Relaxed structures: Ti3Mo3Ge2Si

One point defect at a time was put into Ti3Mo3Ge2Si: Ge vacancy; Ti-on-Ge antisite; Mo vacancy. The perfect cell has 27 atoms. Its lattice was held, and the atoms relaxed.

Ti3Mo3Ge2Si (P31m), relaxed in r2SCAN:
{"group": "P31m", "cell": {"a": 6.993, "c": 3.273}, "sites": [["Ge", "2b", "1/3", "2/3", 0.5002], ["Mo", "3c", 0, 0.7399, 0.5], ["Si", "1a", 0, 0, 0.9999], ["Ti", "3c", 0, 0.382, 0.9999]]}

Ti3Mo3Ge2Si (P31m), relaxed in PBEsol:
{"group": "P31m", "cell": {"a": 6.956, "c": 3.246}, "sites": [["Ge", "2b", "1/3", "2/3", 0.5003], ["Mo", "3c", 0, 0.7393, 0.4999], ["Si", "1a", 0, 0, 0.9999], ["Ti", "3c", 0, 0.383, 0.9999]]}

A neutral Ge vacancy in Ti3Mo3Ge2Si (P31m), 27-atom cell, relaxed in r2SCAN (doubtful: the result may have an error that comes from the set-up or the analysis):
{"group": "R3", "cell": {"a": 12.112, "c": 9.82}, "sites": [["Ge", "3a", 0, 0, 0.4917], ["Ge", "3a", 0, 0, 0.8379], ["Ge", "9b", 0.0003, 0.3333, 0.8333], ["Mo", "9b", 0.0793, 0.8447, 0.1675], ["Mo", "9b", 0.0847, 0.8395, 0.5001], ["Mo", "9b", 0.0847, 0.8408, 0.8329], ["Si", "9b", 0.0001, 0.6653, 0.6669], ["Ti", "9b", 0.198, 0.45, 0.0023], ["Ti", "9b", 0.1993, 0.4543, 0.6656], ["Ti", "9b", 0.2042, 0.4571, 0.3325]]}

A neutral Ge vacancy in Ti3Mo3Ge2Si (P31m), 27-atom cell, relaxed in PBEsol (doubtful: the result may have an error that comes from the set-up or the analysis):
{"group": "R3", "cell": {"a": 12.048, "c": 9.738}, "sites": [["Ge", "3a", 0, 0, 0.4933], ["Ge", "3a", 0, 0, 0.8364], ["Ge", "9b", 0.0001, 0.333, 0.1667], ["Mo", "9b", 0.0792, 0.8458, 0.1676], ["Mo", "9b", 0.0851, 0.8399, 0.5003], ["Mo", "9b", 0.0854, 0.8414, 0.8327], ["Si", "9b", 0, 0.6651, 0.6669], ["Ti", "9b", 0.1984, 0.4513, 0.0024], ["Ti", "9b", 0.1997, 0.4557, 0.6654], ["Ti", "9b", 0.204, 0.4576, 0.3326]]}

A neutral Ti-on-Ge antisite in Ti3Mo3Ge2Si (P31m), 27-atom cell, relaxed in r2SCAN:
{"group": "R3", "cell": {"a": 12.112, "c": 9.82}, "sites": [["Ge", "3a", 0, 0, 0.4944], ["Ge", "3a", 0, 0, 0.8434], ["Ge", "9b", 0.0035, 0.3349, 0.1668], ["Mo", "9b", 0.0832, 0.8424, 0.1662], ["Mo", "9b", 0.0844, 0.8401, 0.5039], ["Mo", "9b", 0.0849, 0.8403, 0.8403], ["Si", "9b", 0, 0.6635, 0.0037], ["Ti", "3a", 0, 0, 0.1267], ["Ti", "9b", 0.1909, 0.4399, 0.6633], ["Ti", "9b", 0.2008, 0.0735, 0.6692], ["Ti", "9b", 0.2012, 0.4575, 0.9984]]}

A neutral Ti-on-Ge antisite in Ti3Mo3Ge2Si (P31m), 27-atom cell, relaxed in PBEsol:
{"group": "R3", "cell": {"a": 12.048, "c": 9.738}, "sites": [["Ge", "3a", 0, 0, 0.4947], ["Ge", "3a", 0, 0, 0.8438], ["Ge", "9b", 0.0031, 0.3343, 0.1666], ["Mo", "9b", 0.0832, 0.8431, 0.1661], ["Mo", "9b", 0.085, 0.8406, 0.5035], ["Mo", "9b", 0.0854, 0.8407, 0.8398], ["Si", "9b", 0.0032, 0.6697, 0.3366], ["Ti", "3a", 0, 0, 0.1298], ["Ti", "9b", 0.1917, 0.4413, 0.6627], ["Ti", "9b", 0.2002, 0.0724, 0.6691], ["Ti", "9b", 0.2008, 0.4572, 0.9995]]}

A neutral Mo vacancy in Ti3Mo3Ge2Si (P31m), 27-atom cell, relaxed in r2SCAN (doubtful: the result may have an error that comes from the set-up or the analysis):
26
Lattice="6.9931 0 3.2732 -3.4966 6.0562 3.2732 -3.4966 -6.0562 3.2732" pbc="T T T"
Mo -1.803 0 1.697
Ti -1.279 -2.343 3.269
Si 0.032 0 3.278
Ti 2.663 0 3.281
Ti -1.279 2.343 3.269
Mo -1.807 0 4.848
Mo -2.571 -4.522 4.878
Ge 0.052 -4.073 4.885
Ge -3.456 -1.997 4.929
Ge 3.507 -1.989 4.907
Mo 0.902 -1.548 4.947
Mo 0.902 1.548 4.947
Ge -3.456 1.997 4.929
Ge 3.507 1.989 4.907
Ge 0.052 4.073 4.885
Mo -2.571 4.522 4.878
Ti -1.288 -2.396 6.516
Ti -4.365 0 6.536
Ti 2.597 0 6.544
Ti -1.288 2.396 6.516
Ti 2.175 -3.691 6.584
Ti 2.175 3.691 6.584
Si -0.206 0 6.697
Mo 0.917 -1.591 8.182
Mo 0.917 1.591 8.182
Si -0.197 0 9.672

A neutral Mo vacancy in Ti3Mo3Ge2Si (P31m), 27-atom cell, relaxed in PBEsol (doubtful: the result may have an error that comes from the set-up or the analysis):
26
Lattice="6.9559 0 3.2461 -3.4779 6.024 3.2461 -3.4779 -6.024 3.2461" pbc="T T T"
Mo -1.797 0 1.694
Ti -1.265 -2.339 3.245
Ti -1.265 2.339 3.245
Si 0.041 0 3.252
Ti 2.66 0 3.26
Mo -2.551 -4.5 4.828
Ge 0.064 -4.066 4.843
Mo -1.804 0 4.797
Ge 0.064 4.066 4.843
Mo -2.551 4.5 4.828
Ge -3.436 -1.995 4.88
Ge 3.489 -1.98 4.877
Mo 0.895 -1.543 4.915
Mo 0.895 1.543 4.915
Ge -3.436 1.995 4.88
Ge 3.489 1.98 4.877
Ti 2.149 -3.665 6.527
Ti -1.284 -2.404 6.462
Ti -4.334 0 6.472
Ti 2.582 0 6.494
Ti -1.284 2.404 6.462
Ti 2.149 3.665 6.527
Si -0.229 0 6.654
Mo 0.918 -1.587 8.114
Mo 0.918 1.587 8.114
Si -0.217 0 9.579
